Relaxed structures from a DFT study of Al(CH3CH(CH2)CH3)2Cp adsorbed on Al/Sc-terminated Al3Sc(111)

They can include metastable forms and reference structures, such as a clean host or a free molecule. Learned potentials proposed many of the starting structures, and made any amorphous part.

A slab (Al85C13H23Sc28), relaxed in rev-vdW-DF2 with the first 56 atoms held:
149
Lattice="15.3199 0 0 -7.66 13.2674 0 0 0 27.5" pbc="T T F"
Sc 0 0 6
Al 7.66 0 6
Al 2.736 0.948 6
Al 10.396 0.948 6
Sc 5.471 1.895 6
Al 13.131 1.895 6
Al 0.547 2.843 6
Al 8.207 2.843 6
Al 3.283 3.791 6
Sc 10.943 3.791 6
Al -1.641 4.738 6
Al 6.019 4.738 6
Sc 1.094 5.686 6
Al 8.754 5.686 6
Al -3.83 6.634 6
Al 3.83 6.634 6
Al -1.094 7.581 6
Sc 6.566 7.581 6
Al 1.641 8.529 6
Al 9.301 8.529 6
Sc -3.283 9.477 6
Al 4.377 9.477 6
Al -0.547 10.424 6
Al 7.113 10.424 6
Al -5.471 11.372 6
Sc 2.189 11.372 6
Al -2.736 12.32 6
Al 4.924 12.32 6
Al 6.019 0.316 8.364
Al 13.678 0.316 8.364
Al 1.094 1.264 8.364
Sc 8.754 1.264 8.364
Al 3.83 2.211 8.364
Al 11.49 2.211 8.364
Sc -1.094 3.159 8.364
Al 6.566 3.159 8.364
Al 1.641 4.107 8.364
Al 9.301 4.107 8.364
Sc 4.377 5.054 8.364
Al 12.037 5.054 8.364
Al -0.547 6.002 8.364
Al 7.113 6.002 8.364
Al 2.189 6.95 8.364
Sc 9.848 6.95 8.364
Al -2.736 7.897 8.364
Al 4.924 7.897 8.364
Sc 0 8.845 8.364
Al 7.66 8.845 8.364
Al -4.924 9.793 8.364
Al 2.736 9.793 8.364
Al -2.189 10.74 8.364
Sc 5.471 10.74 8.364
Al 0.547 11.688 8.364
Al 8.207 11.688 8.364
Sc -4.377 12.636 8.364
Al 3.283 12.636 8.364
Sc 12.041 0.627 10.713
Sc 2.193 2.525 10.719
Sc 7.666 4.432 10.737
Sc -2.187 6.319 10.699
Sc 3.285 8.217 10.722
Sc 8.751 10.116 10.713
Sc -1.087 12.014 10.714
Al 4.358 0.608 10.782
Al -0.559 1.621 10.783
Al 7.153 1.58 10.779
Al 9.849 2.52 10.808
Al 4.913 3.508 10.781
Al 12.591 3.467 10.791
Al -0.001 4.409 10.769
Al 2.761 5.365 10.798
Al 10.393 5.382 10.785
Al 5.447 6.295 10.782
Al 0.552 7.283 10.767
Al 8.236 7.272 10.764
Al -4.392 8.205 10.801
Al -1.616 9.166 10.806
Al 6.005 9.194 10.77
Al 1.071 10.086 10.785
Al -3.825 11.059 10.794
Al 3.862 11.054 10.777
Al 6.545 11.983 10.776
Al -5.982 12.948 10.778
Al 1.635 12.991 10.779
Sc -0.003 0.005 13.065
Sc 5.468 1.904 13.07
Al -1.621 4.709 13.085
Sc 1.08 5.698 13.15
Sc 6.552 7.594 13.057
Sc 2.191 11.381 13.069
Al 10.381 0.944 13.229
Al 13.159 1.903 13.228
Al 0.531 2.839 13.235
Al 8.193 2.791 13.193
Al 8.758 5.784 13.207
Al 3.837 6.623 13.247
Al -3.844 6.683 13.152
Al -1.078 7.621 13.164
Al 9.263 8.518 13.201
Al 1.623 8.559 13.227
Sc -3.287 9.479 13.223
Al -0.531 10.428 13.244
Al -5.483 11.431 13.194
Al -2.752 12.355 13.214
Al 7.669 0.019 13.262
Al 2.741 0.938 13.27
Al 3.29 3.813 13.269
Sc 10.949 3.825 13.262
Al 5.999 4.755 13.278
Al 4.384 9.503 13.264
Al 7.092 10.438 13.264
Al 4.928 12.304 13.256
H -3.88 10.199 15.203
H -0.029 5.344 15.312
H 10.92 3.008 15.583
Al -2.522 7.735 15.557
H 1.45 6.352 15.652
C 10.944 4.087 15.793
H 8.752 4.614 15.909
C 9.791 4.927 16.012
C -3.633 9.404 15.96
C 0.67 5.701 16.1
H -0.064 8.362 16.112
H -2.224 4.405 16.208
C 12.083 4.804 16.16
H -4.631 8.973 16.168
H -2.208 11.861 16.162
H 1.175 4.815 16.515
C 10.231 6.146 16.51
H -1.115 10.506 16.514
C 11.673 6.129 16.583
C -0.807 7.728 16.634
H 9.593 6.978 16.802
C -1.96 11.089 16.911
H -4.646 11.812 16.934
C -0.096 6.479 17.176
C -3.184 10.219 17.198
H -3.142 6.599 17.442
H -1.125 8.328 17.512
H -0.846 5.79 17.609
C -4.339 11.089 17.71
H -1.62 11.607 17.821
H 1.653 7.541 17.923
H -2.921 9.508 18.006
H -5.218 10.479 17.966
C 0.88 6.853 18.302
H -4.046 11.661 18.605
H 1.386 5.965 18.713
H 0.355 7.36 19.125

A slab (Al85C13H23Sc28), relaxed in rev-vdW-DF2 with the first 56 atoms held:
149
Lattice="15.3199 0 0 -7.66 13.2674 0 0 0 27.5" pbc="T T F"
Sc 0 0 6
Al 7.66 0 6
Al 2.736 0.948 6
Al 10.396 0.948 6
Sc 5.471 1.895 6
Al 13.131 1.895 6
Al 0.547 2.843 6
Al 8.207 2.843 6
Al 3.283 3.791 6
Sc 10.943 3.791 6
Al -1.641 4.738 6
Al 6.019 4.738 6
Sc 1.094 5.686 6
Al 8.754 5.686 6
Al -3.83 6.634 6
Al 3.83 6.634 6
Al -1.094 7.581 6
Sc 6.566 7.581 6
Al 1.641 8.529 6
Al 9.301 8.529 6
Sc -3.283 9.477 6
Al 4.377 9.477 6
Al -0.547 10.424 6
Al 7.113 10.424 6
Al -5.471 11.372 6
Sc 2.189 11.372 6
Al -2.736 12.32 6
Al 4.924 12.32 6
Al 6.019 0.316 8.364
Al 13.678 0.316 8.364
Al 1.094 1.264 8.364
Sc 8.754 1.264 8.364
Al 3.83 2.211 8.364
Al 11.49 2.211 8.364
Sc -1.094 3.159 8.364
Al 6.566 3.159 8.364
Al 1.641 4.107 8.364
Al 9.301 4.107 8.364
Sc 4.377 5.054 8.364
Al 12.037 5.054 8.364
Al -0.547 6.002 8.364
Al 7.113 6.002 8.364
Al 2.189 6.95 8.364
Sc 9.848 6.95 8.364
Al -2.736 7.897 8.364
Al 4.924 7.897 8.364
Sc 0 8.845 8.364
Al 7.66 8.845 8.364
Al -4.924 9.793 8.364
Al 2.736 9.793 8.364
Al -2.189 10.74 8.364
Sc 5.471 10.74 8.364
Al 0.547 11.688 8.364
Al 8.207 11.688 8.364
Sc -4.377 12.636 8.364
Al 3.283 12.636 8.364
Sc 12.041 0.637 10.721
Sc 2.186 2.519 10.709
Al 4.903 3.482 10.746
Sc -2.189 6.323 10.713
Sc 3.281 8.218 10.698
Sc 8.762 10.117 10.713
Sc -1.091 12.008 10.719
Al 4.354 0.596 10.766
Al -0.556 1.609 10.778
Al 7.149 1.577 10.776
Al 9.824 2.504 10.782
Al 12.627 3.473 10.779
Al -0.001 4.424 10.795
Sc 7.638 4.434 10.778
Al 2.756 5.363 10.8
Al 10.393 5.393 10.755
Al 5.464 6.318 10.79
Al 0.538 7.284 10.804
Al 8.22 7.279 10.79
Al -4.399 8.187 10.784
Al -1.599 9.154 10.785
Al 6.025 9.171 10.801
Al 1.079 10.102 10.763
Al -3.835 11.082 10.773
Al 3.859 11.058 10.779
Al 6.541 11.973 10.787
Al -5.986 12.944 10.776
Al 1.638 12.977 10.783
Sc 5.47 1.873 13.039
Sc 10.956 3.786 13.066
Al 8.883 5.723 13.113
Al 3.824 6.626 13.128
Sc -3.273 9.478 13.068
Sc 2.186 11.371 13.119
Sc 7.663 13.259 13.066
Al 7.668 0.015 13.246
Al 0.522 2.81 13.201
Al 3.311 3.751 13.184
Al -1.643 4.711 13.218
Sc 1.113 5.681 13.2
Sc 6.571 7.557 13.249
Al 1.616 8.526 13.178
Al 9.337 8.535 13.219
Al 4.389 9.502 13.153
Al -0.556 10.398 13.21
Al 4.938 12.301 13.243
Al 2.739 0.919 13.261
Al 10.378 0.957 13.251
Al 13.15 1.91 13.27
Al 8.204 2.806 13.259
Al 5.919 4.691 13.301
Al -3.813 6.642 13.269
Al -1.084 7.594 13.284
Al 7.105 10.432 13.252
Al -5.45 11.387 13.256
Al -2.753 12.32 13.261
H 0.735 4.889 15.209
H 1.498 10.806 15.254
H 7.261 4.753 15.506
Al 2.488 7.011 15.51
H 7.598 7.435 15.523
C 6.451 5.481 15.616
C 6.646 6.915 15.69
H 3.768 9.78 15.835
H 2.761 11.973 15.87
C 1.338 5.408 16.002
C 2.135 11.1 16.121
H -1.387 4.729 16.207
C 5.198 5.197 16.207
H 2.038 4.602 16.298
C 5.51 7.48 16.263
H 4.784 4.202 16.364
H 5.377 8.534 16.49
H 1.05 8.853 16.466
C 4.583 6.42 16.566
C 2.965 9.904 16.59
C 2.112 8.616 16.667
H 1.406 11.416 16.886
C -0.812 4.657 17.145
H -0.093 6.673 17.057
H -0.43 3.625 17.226
C 0.344 5.662 17.166
H 3.807 6.49 17.335
H 2.121 8.236 17.705
H 4.292 11.118 17.836
C 3.641 10.233 17.924
H -1.51 4.831 17.98
H 4.255 9.394 18.284
C 1.066 5.592 18.515
H 1.903 6.301 18.584
H 1.472 4.579 18.675
H 2.883 10.443 18.696
H 0.378 5.813 19.345

A slab (Al85C13H23Sc28), relaxed in rev-vdW-DF2 with the first 56 atoms held:
149
Lattice="15.3199 0 0 -7.66 13.2674 0 0 0 27.5" pbc="T T F"
Sc 0 0 6
Al 7.66 0 6
Al 2.736 0.948 6
Al 10.396 0.948 6
Sc 5.471 1.895 6
Al 13.131 1.895 6
Al 0.547 2.843 6
Al 8.207 2.843 6
Al 3.283 3.791 6
Sc 10.943 3.791 6
Al -1.641 4.738 6
Al 6.019 4.738 6
Sc 1.094 5.686 6
Al 8.754 5.686 6
Al -3.83 6.634 6
Al 3.83 6.634 6
Al -1.094 7.581 6
Sc 6.566 7.581 6
Al 1.641 8.529 6
Al 9.301 8.529 6
Sc -3.283 9.477 6
Al 4.377 9.477 6
Al -0.547 10.424 6
Al 7.113 10.424 6
Al -5.471 11.372 6
Sc 2.189 11.372 6
Al -2.736 12.32 6
Al 4.924 12.32 6
Al 6.019 0.316 8.364
Al 13.678 0.316 8.364
Al 1.094 1.264 8.364
Sc 8.754 1.264 8.364
Al 3.83 2.211 8.364
Al 11.49 2.211 8.364
Sc -1.094 3.159 8.364
Al 6.566 3.159 8.364
Al 1.641 4.107 8.364
Al 9.301 4.107 8.364
Sc 4.377 5.054 8.364
Al 12.037 5.054 8.364
Al -0.547 6.002 8.364
Al 7.113 6.002 8.364
Al 2.189 6.95 8.364
Sc 9.848 6.95 8.364
Al -2.736 7.897 8.364
Al 4.924 7.897 8.364
Sc 0 8.845 8.364
Al 7.66 8.845 8.364
Al -4.924 9.793 8.364
Al 2.736 9.793 8.364
Al -2.189 10.74 8.364
Sc 5.471 10.74 8.364
Al 0.547 11.688 8.364
Al 8.207 11.688 8.364
Sc -4.377 12.636 8.364
Al 3.283 12.636 8.364
Sc 12.041 0.639 10.716
Sc 2.191 2.525 10.725
Sc 7.661 4.424 10.722
Sc -2.191 6.313 10.709
Sc 3.29 8.214 10.712
Sc 8.746 10.112 10.71
Sc -1.093 12.007 10.728
Al 4.357 0.617 10.762
Al -0.552 1.61 10.778
Al 7.155 1.576 10.78
Al 9.829 2.508 10.777
Al 4.915 3.509 10.773
Al 12.623 3.469 10.778
Al -0.01 4.399 10.789
Al 2.76 5.365 10.786
Al 10.382 5.404 10.778
Al 5.454 6.295 10.781
Al 0.542 7.271 10.751
Al 8.244 7.263 10.783
Al -4.391 8.21 10.815
Al -1.631 9.156 10.784
Al 6.006 9.196 10.778
Al 1.077 10.085 10.802
Al -3.833 11.055 10.802
Al 3.848 11.058 10.796
Al 6.542 11.986 10.775
Al -5.977 12.943 10.784
Al 1.642 12.968 10.794
Sc 0.002 0.007 13.067
Sc 5.471 1.911 13.055
Sc 10.944 3.798 13.066
Sc 1.094 5.694 13.143
Al -1.057 7.613 13.104
Sc 6.572 7.589 13.07
Al 1.661 8.52 13.147
Al 7.661 0.057 13.228
Al 10.376 0.994 13.202
Al 3.302 3.809 13.248
Al -1.647 4.707 13.222
Al 3.86 6.615 13.219
Al 11.46 6.619 13.212
Al 9.3 8.517 13.235
Al 4.416 9.498 13.243
Al -0.501 10.42 13.161
Al -5.484 11.398 13.21
Sc 2.188 11.37 13.203
Al 4.957 12.303 13.207
Al -2.753 12.389 13.174
Al 2.746 0.93 13.263
Al 13.141 1.91 13.268
Al 0.531 2.848 13.262
Al 8.215 2.838 13.268
Al 6.005 4.75 13.262
Al 8.765 5.711 13.262
Sc -3.248 9.487 13.278
Al 7.101 10.437 13.258
H 2.565 12.164 15.206
H 0.215 6.438 15.31
H 1.823 5.623 15.598
H -3.929 9.047 15.641
Al 1.095 9.77 15.552
C -2.974 9.557 15.827
H -3.567 11.735 15.821
H 2.867 7.922 16.034
C -2.792 10.982 15.955
C 1.989 11.563 15.963
C 0.889 5.993 16.074
C -1.798 8.928 16.237
H 4.838 11.54 16.167
H 1.131 12.224 16.178
H -1.657 7.852 16.334
C -1.51 11.213 16.437
H 0.37 5.12 16.498
H 4.199 9.916 16.486
C 1.966 8.261 16.585
C -0.831 9.945 16.593
H -1.093 12.189 16.681
H 11.246 0.353 16.949
C 4.286 10.93 16.903
C 1.239 7.03 17.146
C 2.925 11.56 17.198
H 2.364 8.828 17.452
H -0.179 9.782 17.466
H 0.289 7.353 17.615
C 3.113 12.99 17.722
H 3.04 6.008 17.82
H 4.901 10.874 17.815
H 9.81 0.184 17.988
H 2.438 10.973 18.002
C 2.078 6.35 18.237
H 3.76 13.008 18.614
H 1.56 5.475 18.661
H 2.299 7.049 19.058

A slab (Al85C13H23Sc28), relaxed in rev-vdW-DF2 with the first 56 atoms held:
149
Lattice="15.3199 0 0 -7.66 13.2674 0 0 0 27.5" pbc="T T F"
Sc 0 0 6
Al 7.66 0 6
Al 2.736 0.948 6
Al 10.396 0.948 6
Sc 5.471 1.895 6
Al 13.131 1.895 6
Al 0.547 2.843 6
Al 8.207 2.843 6
Al 3.283 3.791 6
Sc 10.943 3.791 6
Al -1.641 4.738 6
Al 6.019 4.738 6
Sc 1.094 5.686 6
Al 8.754 5.686 6
Al -3.83 6.634 6
Al 3.83 6.634 6
Al -1.094 7.581 6
Sc 6.566 7.581 6
Al 1.641 8.529 6
Al 9.301 8.529 6
Sc -3.283 9.477 6
Al 4.377 9.477 6
Al -0.547 10.424 6
Al 7.113 10.424 6
Al -5.471 11.372 6
Sc 2.189 11.372 6
Al -2.736 12.32 6
Al 4.924 12.32 6
Al 6.019 0.316 8.364
Al 13.678 0.316 8.364
Al 1.094 1.264 8.364
Sc 8.754 1.264 8.364
Al 3.83 2.211 8.364
Al 11.49 2.211 8.364
Sc -1.094 3.159 8.364
Al 6.566 3.159 8.364
Al 1.641 4.107 8.364
Al 9.301 4.107 8.364
Sc 4.377 5.054 8.364
Al 12.037 5.054 8.364
Al -0.547 6.002 8.364
Al 7.113 6.002 8.364
Al 2.189 6.95 8.364
Sc 9.848 6.95 8.364
Al -2.736 7.897 8.364
Al 4.924 7.897 8.364
Sc 0 8.845 8.364
Al 7.66 8.845 8.364
Al -4.924 9.793 8.364
Al 2.736 9.793 8.364
Al -2.189 10.74 8.364
Sc 5.471 10.74 8.364
Al 0.547 11.688 8.364
Al 8.207 11.688 8.364
Sc -4.377 12.636 8.364
Al 3.283 12.636 8.364
Sc 12.031 0.634 10.733
Sc 2.181 2.532 10.714
Sc 7.662 4.426 10.7
Sc -2.182 6.327 10.713
Sc 3.283 8.216 10.72
Sc 8.758 10.118 10.719
Sc -1.094 12.001 10.713
Al 4.377 0.637 10.8
Al -0.562 1.613 10.777
Al 7.134 1.575 10.804
Al 9.843 2.52 10.79
Al 4.915 3.493 10.802
Al 12.595 3.481 10.811
Al -0.029 4.398 10.783
Al 2.775 5.365 10.785
Al 10.405 5.378 10.791
Al 5.456 6.317 10.769
Al 0.54 7.294 10.773
Al 8.226 7.275 10.769
Al -4.404 8.185 10.785
Al -1.607 9.158 10.776
Al 6.017 9.184 10.792
Al 1.074 10.083 10.773
Al 3.87 11.05 10.782
Al -3.838 11.091 10.777
Al 6.545 11.98 10.783
Al -5.979 12.951 10.782
Al 1.627 12.974 10.763
Sc 1.09 5.689 13.068
Al 8.771 5.726 13.092
Sc 6.568 7.571 13.148
Sc -3.279 9.478 13.065
Sc 2.188 11.361 13.059
Sc 7.66 13.265 13.069
Al 2.719 0.92 13.212
Al 10.317 0.911 13.196
Sc 5.475 1.902 13.227
Al 13.185 1.915 13.202
Al 8.173 2.815 13.161
Al 3.273 3.816 13.244
Al -1.627 4.731 13.232
Al 5.983 4.744 13.157
Al 3.819 6.609 13.224
Al -3.842 6.66 13.221
Al 9.318 8.521 13.235
Al 4.386 9.498 13.246
Al -2.77 12.291 13.2
Al 0.03 13.251 13.214
Al 0.533 2.849 13.26
Sc 10.91 3.785 13.267
Al -1.078 7.601 13.256
Al 1.624 8.531 13.263
Al -0.543 10.405 13.262
Al 7.098 10.428 13.263
Al -5.459 11.39 13.27
Al 4.926 12.301 13.275
H 5.119 1.06 15.214
H 7.421 6.805 15.321
Al 6.56 3.478 15.568
H 11.589 4.223 15.596
H 5.812 7.608 15.62
C 10.643 3.706 15.807
H 11.278 1.544 15.941
C 5.66 1.685 15.977
C 10.491 2.291 16.042
H 2.81 1.729 16.107
H 4.787 5.301 16.093
C 6.752 7.249 16.09
H 6.526 1.041 16.222
C 9.451 4.339 16.166
H 9.292 5.416 16.205
C 9.214 2.068 16.538
H 3.45 3.347 16.462
H 7.269 8.128 16.504
C 8.507 3.326 16.597
C 5.699 4.974 16.629
H 8.81 1.102 16.837
C 3.345 2.329 16.864
H -3.639 12.901 16.923
C 4.695 1.688 17.189
C 6.422 6.216 17.172
H 7.851 3.539 17.456
H 5.324 4.407 17.507
H 7.38 5.907 17.635
C 4.485 0.258 17.705
H 2.706 2.379 17.759
H 4.618 7.226 17.857
H 5.166 2.27 18.005
H -2.22 13.057 17.987
C 5.588 6.897 18.267
H 3.823 0.243 18.585
H 6.101 7.781 18.678
H 5.383 6.204 19.096
